Relaxed point defects in CuHg2AlTe4 (I-42m)

Each is one defect in a periodic cell, named by the atoms that it adds and removes. Nearby atoms may have rearranged, and its site needn't be the most stable one. Unless it was free, the lattice is the bulk crystal's, which may come from another functional.

One Te vacancy (Al6Cu6Hg12Te23, charge +2), relaxed in r2SCAN+rVV10:
47
Lattice="3.115 -9.3451 -6.3144 3.115 9.3451 -6.3144 9.3451 -3.115 6.3144" pbc="T T T"
Hg 6.286 -3.219 -9.487
Te 4.591 -1.622 -7.862
Te 7.824 -4.699 -7.741
Te 10.809 -1.588 -7.696
Te 4.673 4.58 -7.687
Al 6.21 -6.249 -6.358
Cu 9.292 -3.171 -6.335
Cu 3.127 -3.089 -6.329
Al 5.786 -0.431 -5.933
Te 4.759 -4.553 -4.951
Te 14.003 -1.61 -4.953
Te 4.612 7.765 -4.956
Te 7.878 -7.698 -4.924
Te 10.884 -4.628 -4.944
Te 7.839 -1.576 -4.914
Te 10.882 1.541 -4.905
Te 4.625 1.599 -4.888
Te 7.777 4.65 -4.897
Hg 6.604 -9.661 -3.535
Hg 2.815 -5.846 -3.54
Hg 12.354 -3.034 -3.171
Hg 9.475 -6.214 -3.128
Hg 6.263 -3.088 -3.061
Hg 3.051 -0.012 -3.125
Hg 9.331 0.047 -3.12
Hg 6.294 3.06 -3.126
Hg 12.475 3.082 -3.135
Hg 9.344 6.214 -3.117
Te 10.971 -7.78 -1.391
Te 7.863 -4.662 -1.436
Te 4.706 -1.495 -1.397
Te 10.901 -1.509 -1.388
Te 1.499 1.532 -1.401
Te 7.769 1.517 -1.365
Te 10.948 4.684 -1.412
Al 9.335 -9.335 -0.055
Al 3.142 -3.116 -0.047
Al 9.359 -3.089 0.048
Cu 6.225 0.01 0.034
Cu 12.417 -0.016 0.001
Al 9.362 3.125 -0.003
Cu 6.602 -5.857 0.347
Te 10.928 -4.715 1.416
Te 7.733 -1.538 1.431
Te 10.918 1.528 1.398
Hg 9.344 -0.016 3.133
Cu 9.341 -3.12 6.303

One Te vacancy (Al6Cu6Hg12Te23, charge -2), loosely relaxed in r2SCAN+rVV10:
47
Lattice="3.115 -9.3451 -6.3144 3.115 9.3451 -6.3144 9.3451 -3.115 6.3144" pbc="T T T"
Hg 6.349 -2.963 -9.651
Te 10.597 -1.341 -7.951
Te 4.9 4.402 -7.924
Te 7.833 -4.619 -7.848
Te 4.589 -1.664 -7.788
Hg 7.73 1.375 -6.982
Al 6.266 -6.195 -6.437
Cu 9.394 -3.065 -6.438
Al 12.384 -0.188 -6.42
Cu 3.193 3.19 -6.417
Al 6.043 6.196 -6.39
Cu 15.542 -3.104 -6.279
Al 6.031 -0.236 -6.121
Te 7.8 4.62 -5.064
Te 7.613 -7.916 -4.96
Te 4.491 -4.888 -4.982
Te 10.907 -4.627 -4.997
Te 10.827 1.538 -5.037
Te 7.738 -1.793 -4.853
Te 14.142 -1.383 -4.894
Te 4.493 1.508 -4.868
Te 4.831 7.983 -4.903
Hg 9.359 -6.378 -3.405
Hg 12.595 -3.028 -3.319
Hg 6.231 3.078 -3.278
Hg 6.01 -3.321 -3.23
Hg 9.288 -0.057 -3.238
Hg 2.994 -0.116 -3.1
Hg 12.481 2.902 -3.057
Hg 9.135 6.271 -3.08
Hg 5.721 -6.704 -2.811
Te 10.834 -7.813 -1.469
Te 7.99 -4.567 -1.533
Te 10.994 -1.493 -1.471
Te 1.477 1.552 -1.457
Te 10.926 4.707 -1.486
Te 4.671 -1.623 -1.426
Te 7.734 1.516 -1.45
Cu 6.429 -6.061 -0.17
Cu 12.397 -6.292 -0.059
Al 9.354 3.123 -0.078
Al 9.436 -3.022 0.001
Cu 6.187 -0.024 -0.041
Te 10.956 1.569 1.334
Te 10.856 -4.776 1.391
Te 7.719 -1.573 1.392
Hg 9.334 0.035 3.073

One Te vacancy (Al6Cu6Hg12Te23, charge -1, atomic moments summing to 0.7 μB), relaxed in r2SCAN+rVV10:
47
Lattice="3.115 -9.3451 -6.3144 3.115 9.3451 -6.3144 9.3451 -3.115 6.3144" pbc="T T T"
Hg 6.366 -2.969 -9.657
Te 10.597 -1.342 -7.968
Te 4.891 4.386 -7.939
Te 7.824 -4.619 -7.829
Te 4.57 -1.681 -7.813
Hg 7.698 1.394 -6.998
Cu 9.4 -3.058 -6.456
Al 6.255 -6.197 -6.421
Al 12.38 -0.19 -6.426
Cu 3.189 3.181 -6.425
Al 6.034 6.17 -6.385
Cu 15.532 -3.127 -6.281
Al 5.981 -0.259 -6.136
Te 7.795 4.617 -5.051
Te 10.912 -4.613 -5.008
Te 10.829 1.535 -5.038
Te 7.607 -7.913 -4.923
Te 4.5 -4.863 -4.944
Te 7.756 -1.747 -4.891
Te 14.159 -1.382 -4.909
Te 4.508 1.52 -4.882
Te 4.841 7.984 -4.909
Hg 9.409 -6.369 -3.417
Hg 12.581 -3.004 -3.338
Hg 6.039 -3.257 -3.228
Hg 9.29 -0.032 -3.217
Hg 6.24 3.089 -3.248
Hg 3.001 -0.104 -3.098
Hg 12.494 2.904 -3.071
Hg 9.152 6.273 -3.072
Hg 5.739 -6.709 -2.841
Te 7.969 -4.593 -1.554
Te 10.84 -7.825 -1.474
Te 10.975 -1.508 -1.468
Te 10.929 4.69 -1.49
Te 4.653 -1.628 -1.413
Te 1.483 1.549 -1.442
Te 7.713 1.509 -1.419
Cu 6.419 -6.065 -0.154
Cu 12.376 -6.296 -0.064
Al 9.359 3.116 -0.073
Al 9.415 -3.038 0.009
Cu 6.18 -0.05 -0.022
Te 10.97 1.559 1.332
Te 10.867 -4.766 1.393
Te 7.727 -1.576 1.41
Hg 9.36 0.037 3.074

One Te vacancy (Al6Cu6Hg12Te23, charge -3, atomic moments summing to 0.5 μB), relaxed in r2SCAN+rVV10:
47
Lattice="3.115 -9.3451 -6.3144 3.115 9.3451 -6.3144 9.3451 -3.115 6.3144" pbc="T T T"
Hg 6.345 -2.961 -9.641
Te 10.579 -1.298 -7.879
Te 7.829 -4.638 -7.849
Te 4.535 -1.706 -7.809
Te 4.966 4.389 -7.833
Hg 7.763 1.447 -6.861
Al 6.249 -6.205 -6.429
Cu 9.376 -3.072 -6.421
Al 12.396 -0.165 -6.377
Cu 3.185 3.175 -6.409
Cu 15.539 -3.114 -6.25
Al 6.081 6.207 -6.322
Al 6.033 -0.227 -6.228
Te 7.637 -7.941 -5.006
Te 4.457 -4.864 -5.022
Te 10.907 -4.63 -4.996
Te 10.879 1.597 -5.015
Te 7.856 4.653 -5.014
Te 7.702 -1.779 -4.868
Te 14.18 -1.354 -4.872
Te 4.487 1.471 -4.885
Te 4.848 8.006 -4.86
Hg 9.322 -6.376 -3.418
Hg 5.98 -3.33 -3.258
Hg 12.623 -3.021 -3.326
Hg 9.304 -0.034 -3.294
Hg 6.226 3.07 -3.313
Hg 2.996 -0.127 -3.106
Hg 12.54 2.836 -3.027
Hg 9.111 6.31 -3.025
Hg 5.642 -6.782 -2.853
Te 7.972 -4.564 -1.559
Te 10.812 -7.835 -1.497
Te 10.99 -1.483 -1.503
Te 1.467 1.538 -1.455
Te 7.75 1.52 -1.477
Te 10.953 4.702 -1.479
Te 4.673 -1.632 -1.423
Cu 6.429 -6.056 -0.195
Cu 12.339 -6.308 -0.072
Cu 6.213 -0.024 -0.07
Al 9.358 3.132 -0.089
Al 9.437 -3.019 -0.027
Te 10.953 1.569 1.33
Te 10.84 -4.77 1.378
Te 7.713 -1.585 1.372
Hg 9.333 0.013 3.056

One Al vacancy (Al5Cu6Hg12Te24, charge -3), relaxed in r2SCAN+rVV10:
47
Lattice="3.115 -9.3451 -6.3144 3.115 9.3451 -6.3144 9.3451 -3.115 6.3144" pbc="T T T"
Cu 6.202 -0.007 -12.561
Hg 6.051 -3.013 -9.368
Te 7.811 -4.63 -7.724
Te 10.859 -1.562 -7.732
Te 4.686 4.633 -7.724
Te 4.748 -1.477 -7.539
Te 7.714 1.468 -7.544
Cu 9.304 3.073 -6.38
Al 6.225 -6.195 -6.322
Al 12.449 -0.022 -6.29
Cu 9.299 -3.057 -6.235
Cu 3.164 3.107 -6.228
Te 7.693 -1.46 -5.089
Te 4.739 1.485 -5.085
Te 7.81 -7.821 -4.946
Te 4.647 -4.625 -4.916
Te 10.876 -4.641 -4.925
Te 10.859 1.559 -4.895
Te 7.782 4.634 -4.908
Te 4.662 7.8 -4.857
Te 14.025 -1.554 -4.838
Hg 6.419 -3.028 -3.263
Hg 9.326 -6.222 -3.165
Hg 9.287 -0.264 -3.236
Hg 3.222 0.194 -3.232
Hg 6.016 3.016 -3.229
Hg 12.486 3.072 -3.163
Hg 9.302 6.218 -3.156
Hg 6.132 -9.147 -3.082
Hg 3.354 -6.317 -3.082
Hg 12.565 -3.315 -3.073
Te 4.686 -1.552 -1.463
Te 7.786 1.528 -1.492
Te 10.909 -7.782 -1.403
Te 7.758 -4.687 -1.39
Te 10.976 -1.539 -1.397
Te 1.523 1.516 -1.378
Te 10.925 4.683 -1.395
Cu 12.474 -6.189 -0.084
Cu 6.246 -0.01 -0.067
Al 3.116 -3.092 -0.001
Al 9.386 -3.116 -0.013
Al 9.304 3.091 -0.023
Te 10.941 -4.677 1.43
Te 7.769 -1.547 1.392
Te 10.924 1.561 1.392
Hg 9.369 -0.003 3.152

One Al vacancy (Al5Cu6Hg12Te24, charge -2, atomic moments summing to 0.7 μB), relaxed in r2SCAN+rVV10:
47
Lattice="3.115 -9.3451 -6.3144 3.115 9.3451 -6.3144 9.3451 -3.115 6.3144" pbc="T T T"
Cu 6.21 -0.004 -12.563
Hg 6.054 -2.993 -9.384
Te 7.807 -4.624 -7.741
Te 10.856 -1.558 -7.739
Te 4.697 4.629 -7.736
Te 4.745 -1.482 -7.524
Te 7.703 1.457 -7.515
Cu 9.304 3.068 -6.388
Al 6.229 -6.201 -6.317
Cu 9.317 -3.078 -6.28
Al 12.454 -0.027 -6.284
Cu 3.146 3.121 -6.275
Te 7.712 -1.489 -5.078
Te 4.706 1.506 -5.057
Te 7.813 -7.821 -4.943
Te 4.65 -4.629 -4.918
Te 10.872 -4.642 -4.911
Te 10.863 1.564 -4.897
Te 7.792 4.637 -4.915
Te 4.665 7.809 -4.854
Te 14.037 -1.56 -4.836
Hg 6.394 -3.042 -3.251
Hg 9.317 -6.233 -3.152
Hg 9.282 -0.212 -3.24
Hg 3.204 0.158 -3.214
Hg 6.068 3.031 -3.24
Hg 12.476 3.08 -3.164
Hg 9.312 6.21 -3.158
Hg 6.124 -9.132 -3.08
Hg 3.368 -6.336 -3.084
Hg 12.581 -3.305 -3.077
Te 4.691 -1.552 -1.462
Te 7.773 1.529 -1.48
Te 10.909 -7.783 -1.399
Te 7.753 -4.682 -1.392
Te 10.965 -1.538 -1.414
Te 1.528 1.516 -1.382
Te 10.933 4.692 -1.391
Cu 12.473 -6.196 -0.079
Cu 6.24 -0.016 -0.06
Al 3.11 -3.092 0
Al 9.38 -3.115 -0.006
Al 9.31 3.102 -0.032
Te 10.945 -4.684 1.423
Te 7.765 -1.543 1.395
Te 10.922 1.553 1.402
Hg 9.354 -0.009 3.162

One interstitial Te atom (Al6Cu6Hg12Te25, charge -2), loosely relaxed in r2SCAN+rVV10:
49
Lattice="3.115 -9.3451 -6.3144 3.115 9.3451 -6.3144 9.3451 -3.115 6.3144" pbc="T T T"
Hg 9.261 0.024 -9.518
Hg 6.284 2.956 -9.432
Te 7.548 -4.408 -7.792
Te 10.901 -1.489 -7.792
Te 4.732 4.626 -7.769
Te 7.857 1.543 -7.603
Te 4.55 -1.237 -7.121
Cu 9.023 -2.689 -6.533
Cu 3.54 2.725 -6.515
Al 6.219 -6.218 -6.341
Cu 15.556 -3.137 -6.299
Cu 3.105 -3.134 -6.151
Cu 9.368 3.112 -6.235
Al 6.355 0.036 -5.986
Te 10.235 -4.646 -5.47
Te 7.771 -7.814 -4.924
Te 4.644 -4.721 -4.857
Te 13.995 -1.573 -4.934
Te 4.643 7.739 -4.934
Te 10.873 1.545 -4.831
Te 7.798 4.642 -4.85
Te 7.942 -1.464 -4.628
Te 4.857 1.694 -4.63
Hg 11.859 -3.084 -3.842
Hg 3.095 5.667 -3.74
Te 13.084 -5.585 -3.557
Hg 9.409 -6.104 -3.219
Hg 6.253 -3.152 -3.177
Hg 3.123 0.054 -3.177
Hg 9.404 6.17 -3.116
Hg 12.356 3.143 -3.033
Hg 9.53 0.048 -2.791
Hg 6.263 3.318 -2.836
Te 11.133 -1.801 -1.506
Te 10.941 -7.709 -1.414
Te 7.773 -4.719 -1.36
Te 4.713 -1.547 -1.431
Te 1.503 1.537 -1.386
Te 7.777 1.574 -1.28
Te 10.84 4.641 -1.258
Al 9.362 -9.282 -0.007
Al 3.161 -3.119 -0.005
Al 9.375 -3.137 0.018
Cu 6.22 -0.029 0.01
Al 9.338 3.059 0.327
Te 10.985 0.86 0.896
Te 7.771 -1.569 1.417
Te 10.846 -4.719 1.539
Hg 9.435 0.095 3.116

One interstitial Te atom (Al6Cu6Hg12Te25, charge -1, atomic moments summing to 0.6 μB), loosely relaxed in r2SCAN+rVV10:
49
Lattice="3.115 -9.3451 -6.3144 3.115 9.3451 -6.3144 9.3451 -3.115 6.3144" pbc="T T T"
Hg 6.254 2.981 -9.454
Te 7.629 -4.493 -7.782
Te 10.919 -1.514 -7.794
Te 4.731 4.629 -7.77
Te 7.872 1.552 -7.679
Te 4.345 -1.135 -7.062
Cu 9.096 -2.785 -6.536
Cu 3.445 2.795 -6.525
Al 6.225 -6.224 -6.328
Cu 9.367 3.102 -6.26
Cu 3.116 9.319 -6.313
Cu 3.051 -3.132 -6.078
Al 6.383 0.04 -6.114
Te 10.333 -4.655 -5.326
Te 14.02 -1.563 -4.967
Te 4.678 7.739 -4.971
Te 7.789 -7.808 -4.914
Te 4.649 -4.713 -4.864
Te 10.856 1.529 -4.865
Te 7.795 4.615 -4.878
Te 7.903 -1.513 -4.72
Te 4.789 1.625 -4.726
Hg 11.924 -2.999 -3.789
Hg 3.246 5.651 -3.726
Te 13.284 -5.504 -3.387
Hg 6.187 -9.364 -3.221
Hg 9.377 -6.162 -3.155
Hg 6.241 -3.157 -3.172
Hg 3.106 -0.001 -3.158
Hg 9.381 6.154 -3.144
Hg 12.291 3.063 -3.005
Hg 9.409 0.066 -2.885
Hg 6.263 3.204 -2.935
Te 11.031 -1.716 -1.505
Te 10.968 -7.703 -1.405
Te 7.759 -4.71 -1.364
Te 4.75 -1.528 -1.431
Te 1.528 1.529 -1.384
Te 7.805 1.616 -1.261
Te 10.845 4.669 -1.265
Al 9.366 -9.279 -0.033
Al 3.193 -3.121 -0.035
Al 9.352 -3.133 0.026
Cu 6.244 0.008 0.009
Al 9.372 3.148 0.371
Te 10.942 0.972 0.976
Te 7.754 -1.56 1.421
Te 10.768 -4.729 1.586
Hg 9.404 0.031 3.149

One interstitial Hg atom (Al6Cu6Hg13Te24, charge +2), relaxed in r2SCAN+rVV10:
49
Lattice="3.115 -9.3451 -6.3144 3.115 9.3451 -6.3144 9.3451 -3.115 6.3144" pbc="T T T"
Hg 6.223 3.207 -9.374
Hg 6.591 -2.893 -9.203
Te 4.643 -1.614 -7.674
Te 10.775 -1.472 -7.682
Te 7.812 1.585 -7.74
Te 7.913 -4.712 -7.617
Te 4.57 4.639 -7.643
Al 6.251 -6.295 -6.28
Cu 3.122 -3.194 -6.308
Cu 9.312 -3.017 -6.254
Al 6.188 0.07 -6.338
Cu 9.347 3.066 -6.315
Te 7.932 -7.857 -4.968
Te 4.455 1.578 -5.02
Te 7.836 4.666 -4.963
Te 4.669 -4.694 -4.908
Te 10.836 -4.587 -4.903
Te 7.678 -1.569 -4.908
Te 14.128 -1.462 -4.942
Te 10.901 1.611 -4.889
Te 4.648 7.857 -4.946
Hg 5.906 3.32 -3.482
Hg 12.836 -3.353 -3.445
Hg 6.245 -9.25 -3.25
Hg 9.348 -0.051 -3.299
Hg 9.323 -6.224 -3.17
Hg 6.182 -3.162 -3.126
Hg 3.19 -0.085 -3.137
Hg 9.032 6.037 -2.865
Te 10.964 -1.777 -1.589
Te 7.726 1.735 -1.592
Te 10.905 -7.746 -1.422
Te 7.734 -4.757 -1.42
Te 4.777 -1.515 -1.358
Te 1.605 1.488 -1.429
Te 10.972 4.726 -1.401
Cu 12.465 -12.399 -0.019
Al 9.336 -9.315 0.002
Al 9.36 -3.26 -0.006
Al 3.112 -3.088 -0.028
Cu 6.51 -0.022 -0.015
Hg 9.359 -0.007 0.01
Cu 12.126 0.032 -0.018
Al 9.32 3.225 -0.009
Te 10.986 -4.757 1.42
Te 7.727 -1.786 1.55
Te 10.949 1.791 1.588
Hg 9.392 -6.234 3.168
Hg 9.339 -0.037 3.277

One interstitial Hg atom (Al6Cu6Hg13Te24, charge +1, atomic moments summing to 0.6 μB), relaxed in r2SCAN+rVV10:
49
Lattice="3.115 -9.3451 -6.3144 3.115 9.3451 -6.3144 9.3451 -3.115 6.3144" pbc="T T T"
Hg 6.214 3.194 -9.391
Hg 6.529 -2.907 -9.255
Te 4.643 -1.606 -7.675
Te 10.796 -1.512 -7.669
Te 7.805 1.584 -7.732
Te 4.575 4.653 -7.664
Te 7.873 -4.697 -7.646
Cu 3.123 -9.308 -6.328
Al 6.246 -6.278 -6.29
Cu 3.113 -3.172 -6.299
Cu 9.314 -3.062 -6.26
Al 6.189 0.053 -6.325
Cu 9.34 3.084 -6.315
Te 4.473 1.585 -5.023
Te 7.8 4.667 -4.971
Te 7.917 -7.827 -4.95
Te 4.664 -4.683 -4.904
Te 10.853 -4.642 -4.932
Te 7.712 -1.573 -4.91
Te 14.117 -1.49 -4.943
Te 10.893 1.61 -4.892
Te 4.683 7.88 -4.932
Hg 12.755 -3.328 -3.406
Hg 5.961 3.26 -3.433
Hg 6.279 -9.255 -3.211
Hg 9.351 -0.042 -3.249
Hg 9.343 -6.209 -3.149
Hg 6.204 -3.153 -3.133
Hg 3.19 -0.059 -3.14
Hg 9.097 6.049 -2.92
Te 11.019 -1.782 -1.616
Te 7.663 1.734 -1.63
Te 10.914 -7.756 -1.414
Te 7.748 -4.732 -1.403
Te 4.772 -1.512 -1.369
Te 1.59 1.493 -1.422
Te 10.953 4.689 -1.367
Al 9.336 -9.321 0.005
Al 9.36 -3.186 -0.003
Al 3.108 -3.079 -0.037
Cu 6.469 -0.01 -0.003
Hg 9.35 -0.004 -0.015
Cu 12.165 0.034 -0.025
Al 9.323 3.133 -0.01
Te 10.966 -4.725 1.414
Te 7.686 -1.778 1.584
Te 11.005 1.776 1.611
Hg 9.373 -6.21 3.161
Hg 9.361 -0.025 3.231

One interstitial Al atom (Al7Cu6Hg12Te24, charge +3), relaxed in r2SCAN+rVV10:
49
Lattice="3.115 -9.3451 -6.3144 3.115 9.3451 -6.3144 9.3451 -3.115 6.3144" pbc="T T T"
Hg 6.592 -2.908 -9.16
Te 4.612 -1.61 -7.687
Te 10.775 -1.453 -7.703
Te 7.825 1.582 -7.744
Te 7.936 -4.753 -7.625
Te 4.592 4.627 -7.638
Al 6.196 0.065 -6.365
Al 6.252 -6.296 -6.265
Cu 3.12 -3.181 -6.294
Cu 9.33 -3.022 -6.293
Cu 9.362 3.062 -6.334
Te 4.484 1.57 -5.017
Te 7.875 4.673 -4.973
Te 7.904 -7.868 -4.945
Te 4.67 -4.685 -4.914
Te 10.819 -4.579 -4.895
Te 7.65 -1.621 -4.948
Te 14.126 -1.439 -4.926
Te 10.933 1.651 -4.901
Te 4.597 7.809 -4.943
Hg 12.85 -3.356 -3.475
Hg 9.333 -0.05 -3.474
Hg 5.907 3.366 -3.531
Hg 6.19 -9.283 -3.273
Hg 9.299 -6.23 -3.185
Hg 3.14 -6.136 -3.059
Hg 6.162 -3.166 -3.11
Hg 3.211 -0.075 -3.138
Hg 9.016 6.041 -2.861
Te 10.842 -1.638 -1.52
Te 7.845 1.606 -1.504
Te 10.877 -7.703 -1.393
Te 7.738 -4.746 -1.424
Te 1.626 1.45 -1.389
Te 10.981 4.745 -1.415
Te 4.768 -1.519 -1.346
Cu 12.441 -12.394 0.01
Al 9.332 -9.317 0.001
Al 9.37 -3.287 0.003
Al 3.111 -3.093 -0.015
Cu 6.438 -0.019 0.002
Al 9.363 -0.001 -0.014
Cu 12.187 0.025 -0.019
Al 9.322 3.269 -0.011
Te 10.997 -4.75 1.441
Te 7.865 -1.638 1.482
Te 10.822 1.649 1.507
Hg 9.419 -6.242 3.198
Hg 9.335 -0.038 3.455

Cu in place of one Te atom (Al6Cu7Hg12Te23, charge +1), relaxed in r2SCAN+rVV10:
48
Lattice="3.115 -9.3451 -6.3144 3.115 9.3451 -6.3144 9.3451 -3.115 6.3144" pbc="T T T"
Hg 6.139 -3.077 -9.474
Hg 6.408 2.13 -8.775
Te 4.73 4.562 -7.872
Te 7.717 -4.588 -7.697
Te 10.909 -1.582 -7.683
Te 4.605 -1.549 -7.7
Al 6.2 0.211 -6.538
Al 6.117 -6.153 -6.277
Cu 9.272 -3.066 -6.326
Cu 6.995 2.567 -6.33
Cu 3.176 -3.208 -6.214
Te 7.713 -1.444 -5.075
Te 7.86 -7.675 -4.962
Te 10.809 -4.619 -4.952
Te 10.806 1.562 -4.998
Te 4.591 1.655 -4.961
Te 7.694 4.662 -4.913
Te 4.633 7.797 -4.934
Te 14.1 -1.566 -4.807
Te 4.446 -4.905 -4.705
Hg 6.632 -9.621 -3.493
Hg 6.065 -3.08 -3.425
Hg 12.391 -3.144 -3.188
Hg 9.289 -0.074 -3.219
Hg 9.357 -6.176 -3.072
Hg 3.092 -0.028 -3.138
Hg 6.101 3.09 -3.035
Te 7.711 -4.549 -1.513
Te 7.774 1.533 -1.454
Te 10.977 -7.741 -1.415
Te 4.728 -1.53 -1.44
Te 10.921 -1.479 -1.434
Te 1.528 1.546 -1.418
Te 11.03 4.596 -1.39
Al 3.052 -3.113 -0.132
Cu 12.447 0.115 -0.066
Cu 12.451 -12.428 0.01
Al 9.431 -9.303 0.026
Al 9.342 -3.08 -0.048
Cu 6.21 0.05 -0.033
Al 9.298 3.144 -0.01
Cu 6.368 -5.961 0.126
Te 10.941 -4.661 1.345
Te 7.73 -1.511 1.364
Te 10.885 1.569 1.382
Hg 9.402 -6.311 3.024
Hg 9.351 -0.015 3.127
Hg 6.47 -3.064 3.288

Cu in place of one Te atom (Al6Cu7Hg12Te23, charge -1), loosely relaxed in r2SCAN+rVV10:
48
Lattice="3.115 -9.3451 -6.3144 3.115 9.3451 -6.3144 9.3451 -3.115 6.3144" pbc="T T T"
Hg 6.206 -2.885 -9.593
Te 10.739 -1.418 -7.94
Te 4.884 4.344 -7.919
Te 7.733 -4.479 -7.794
Te 4.664 -1.417 -7.742
Hg 7.894 1.484 -7.647
Al 6.058 6.182 -6.474
Al 6.154 -6.098 -6.421
Cu 3.203 -3.136 -6.386
Cu 9.38 -3.006 -6.401
Cu 15.44 -3.015 -6.341
Al 6.138 0.094 -6.109
Cu 6.828 2.429 -5.565
Te 7.894 -7.701 -5.235
Te 4.667 7.916 -5.064
Te 10.884 -4.551 -4.972
Te 10.838 1.538 -5.019
Te 4.416 -4.884 -4.914
Te 7.732 -1.64 -4.913
Te 14.152 -1.305 -4.89
Te 7.684 4.784 -4.871
Te 4.374 1.591 -4.805
Hg 6.007 -8.745 -3.473
Hg 6.017 -3.313 -3.361
Hg 9.304 -6.22 -3.28
Hg 12.574 -2.926 -3.338
Hg 9.352 -0.075 -3.247
Hg 12.609 2.86 -3.179
Hg 2.881 -0.158 -3.037
Hg 6.069 3.122 -3.037
Te 10.892 -7.716 -1.508
Te 7.679 -4.712 -1.488
Te 4.666 -1.632 -1.492
Te 7.793 1.531 -1.51
Te 1.434 1.607 -1.471
Te 11.013 4.612 -1.487
Te 10.907 -1.541 -1.429
Cu 6.242 -0.065 -0.179
Al 9.336 -9.421 -0.128
Al 9.305 -3.15 -0.079
Cu 12.458 0.107 -0.101
Al 9.304 3.181 -0.07
Cu 6.246 -6.041 0.204
Te 10.889 -4.763 1.311
Te 7.719 -1.562 1.324
Te 10.917 1.632 1.332
Hg 9.308 0.071 3.022
Hg 6.354 -2.989 3.348

Cu in place of one Te atom (Al6Cu7Hg12Te23, charge -3), relaxed in r2SCAN+rVV10:
48
Lattice="3.115 -9.3451 -6.3144 3.115 9.3451 -6.3144 9.3451 -3.115 6.3144" pbc="T T T"
Hg 6.302 -2.975 -9.58
Hg 7.324 0.669 -9.264
Te 4.806 4.437 -7.966
Te 10.492 -1.246 -7.854
Te 7.831 -4.639 -7.764
Te 4.72 -1.581 -7.681
Cu 8.567 1.19 -6.89
Cu 9.422 -3.085 -6.35
Al 12.336 -0.079 -6.407
Al 6.575 0.013 -6.404
Cu 3.239 3.131 -6.375
Al 6.131 6.127 -6.424
Al 6.262 -6.235 -6.339
Te 4.467 -4.882 -4.974
Te 14.08 -1.377 -4.965
Te 4.739 1.489 -5.017
Te 10.685 1.556 -5.027
Te 4.777 7.848 -5.016
Te 7.532 -7.987 -4.856
Te 10.93 -4.675 -4.933
Te 7.822 4.749 -4.86
Te 7.757 -1.808 -4.826
Hg 9.285 -6.437 -3.392
Hg 6.054 -3.346 -3.251
Hg 12.701 -3.103 -3.287
Hg 9.258 -0.131 -3.159
Hg 3.165 -0.044 -3.234
Hg 12.409 2.986 -3.174
Hg 6.194 3.079 -3.228
Hg 9.106 6.462 -2.981
Hg 4.618 -6.013 -1.955
Te 10.87 -7.791 -1.469
Te 7.961 -4.631 -1.502
Te 11.033 -1.529 -1.458
Te 1.569 1.522 -1.493
Te 10.891 4.741 -1.485
Te 4.695 -1.628 -1.448
Te 7.733 1.507 -1.404
Al 9.371 3.109 -0.057
Cu 12.465 -6.269 -0.049
Cu 6.351 -5.916 0.001
Al 9.417 -3.046 -0.032
Cu 6.118 0.013 0.026
Te 10.99 1.543 1.34
Te 10.898 -4.741 1.372
Te 7.729 -1.559 1.383
Hg 9.359 -0.002 3.088
Cu 9.337 -3.086 6.287

Cu in place of one Te atom (Al6Cu7Hg12Te23, charge -2, atomic moments summing to 0.6 μB), relaxed in r2SCAN+rVV10:
48
Lattice="3.115 -9.3451 -6.3144 3.115 9.3451 -6.3144 9.3451 -3.115 6.3144" pbc="T T T"
Hg 6.201 -3.095 -9.539
Hg 8.108 0.049 -8.876
Te 4.831 4.48 -7.963
Te 7.819 -4.649 -7.761
Te 10.714 -1.422 -7.836
Te 4.679 -1.563 -7.717
Cu 8.434 1.356 -6.688
Cu 9.437 -3.128 -6.357
Al 12.406 -0.067 -6.363
Al 6.49 -0.027 -6.417
Cu 3.243 3.171 -6.416
Al 6.095 6.222 -6.433
Al 6.234 -6.229 -6.33
Te 10.661 1.573 -5.085
Te 4.457 -4.846 -4.954
Te 4.707 1.506 -5.049
Te 4.58 7.857 -5.014
Te 10.909 -4.704 -4.92
Te 7.795 -1.77 -4.878
Te 14.133 -1.334 -4.857
Te 7.731 4.756 -4.913
Te 7.509 -7.978 -4.836
Hg 9.231 -6.411 -3.351
Hg 6.025 -3.237 -3.284
Hg 12.634 -3.082 -3.327
Hg 9.257 -0.097 -3.16
Hg 3.119 0 -3.25
Hg 12.456 3.007 -3.153
Hg 6.158 3.062 -3.238
Hg 9.23 6.326 -3.1
Hg 4.762 -6.195 -2.188
Te 10.859 -7.755 -1.459
Te 7.929 -4.542 -1.544
Te 4.665 -1.558 -1.456
Te 11.031 -1.501 -1.477
Te 1.53 1.544 -1.485
Te 10.902 4.709 -1.472
Te 7.711 1.524 -1.425
Cu 12.443 -6.234 -0.051
Al 9.353 3.099 -0.054
Cu 12.345 -12.347 -0.038
Cu 6.327 -5.81 -0.047
Al 9.41 -3 -0.047
Cu 6.094 0.055 0.02
Te 10.951 1.498 1.322
Te 10.868 -4.711 1.358
Te 7.713 -1.525 1.355
Hg 9.308 0.011 3.108
